Relaxed structures: Mg3Y3CuSi2

One point defect at a time was put into Mg3Y3CuSi2: Mg-on-Si antisite; Cu-on-Y antisite. The perfect cell has 27 atoms. Its lattice was held, and the atoms relaxed.

A neutral Mg-on-Si antisite in Mg3Y3CuSi2 (P-62m), 27-atom cell, relaxed in r2SCAN:
{"group": "R3", "cell": {"a": 12.453, "c": 12.797}, "sites": [["Cu", "9b", 0.0008, 0.6689, 0.6668], ["Mg", "3a", 0, 0, 0.1662], ["Mg", "9b", 0.0754, 0.5849, 0.8343], ["Mg", "9b", 0.0787, 0.5847, 0.4998], ["Mg", "9b", 0.0803, 0.8288, 0.4996], ["Si", "3a", 0, 0, 0.4985], ["Si", "3a", 0, 0, 0.8347], ["Si", "9b", 0.0007, 0.3322, 0.1665], ["Y", "9b", 0.1911, 0.4662, 0.6608], ["Y", "9b", 0.1915, 0.4668, 0.0049], ["Y", "9b", 0.1931, 0.056, 0.6674]]}

A neutral Mg-on-Si antisite in Mg3Y3CuSi2 (P-62m), 27-atom cell, relaxed in PBEsol:
{"group": "R3", "cell": {"a": 12.363, "c": 12.625}, "sites": [["Cu", "9b", 0.001, 0.6692, 0.0002], ["Mg", "3a", 0, 0, 0.4994], ["Mg", "9b", 0.0754, 0.5846, 0.1678], ["Mg", "9b", 0.0796, 0.585, 0.8336], ["Mg", "9b", 0.0806, 0.8292, 0.8325], ["Si", "3a", 0, 0, 0.1691], ["Si", "3a", 0, 0, 0.8309], ["Si", "9b", 0.0007, 0.3323, 0.4999], ["Y", "9b", 0.1904, 0.4651, 0.9943], ["Y", "9b", 0.1911, 0.466, 0.3381], ["Y", "9b", 0.193, 0.056, 0.0007]]}

A neutral Cu-on-Y antisite in Mg3Y3CuSi2 (P-62m), 27-atom cell, relaxed in r2SCAN:
27
Lattice="7.1898 0 4.2656 -3.5949 6.2265 4.2656 -3.5949 -6.2265 4.2656" pbc="T T T"
Mg 0.875 -1.49 2.083
Mg -1.737 0 2.085
Mg 0.875 1.49 2.083
Y -1.479 -2.651 4.23
Cu -0.039 0 4.238
Y 2.985 0 4.225
Y -1.479 2.651 4.23
Si -3.559 -2.15 6.313
Si 3.599 -2.08 6.349
Mg 0.847 -1.499 6.35
Mg 0.847 1.499 6.35
Si 3.599 2.08 6.349
Si -3.559 2.15 6.313
Si 0.007 -4.172 6.367
Si 0.007 4.172 6.367
Mg -1.865 0 6.515
Y 2.096 -3.614 8.48
Y -1.508 -2.577 8.5
Cu -7.163 0 8.512
Cu 0.062 0 8.507
Y 3.053 0 8.466
Y -1.508 2.577 8.5
Y 2.096 3.614 8.48
Cu -4.378 0 9.48
Mg -1.749 0 10.562
Mg 0.942 -1.477 10.678
Mg 0.942 1.477 10.678

A neutral Cu-on-Y antisite in Mg3Y3CuSi2 (P-62m), 27-atom cell, relaxed in PBEsol:
27
Lattice="7.1379 0 4.2084 -3.5689 6.1816 4.2084 -3.5689 -6.1816 4.2084" pbc="T T T"
Mg 0.874 -1.481 2.059
Mg -1.726 0 2.058
Mg 0.874 1.481 2.059
Y -1.468 -2.618 4.177
Cu -0.041 0 4.184
Y 2.963 0 4.168
Y -1.468 2.618 4.177
Si -3.536 -2.132 6.239
Si -3.536 2.132 6.239
Si 0.003 -4.145 6.276
Si 3.573 -2.066 6.269
Mg 0.843 -1.492 6.266
Mg 0.843 1.492 6.266
Si 3.573 2.066 6.269
Si 0.003 4.145 6.276
Mg -1.855 0 6.443
Y 2.076 -3.589 8.368
Y -1.494 -2.561 8.389
Cu -7.114 0 8.401
Cu 0.07 0 8.398
Y 3.028 0 8.354
Y -1.494 2.561 8.389
Y 2.076 3.589 8.368
Cu -4.34 0 9.26
Mg -1.74 0 10.418
Mg 0.938 -1.469 10.544
Mg 0.938 1.469 10.544
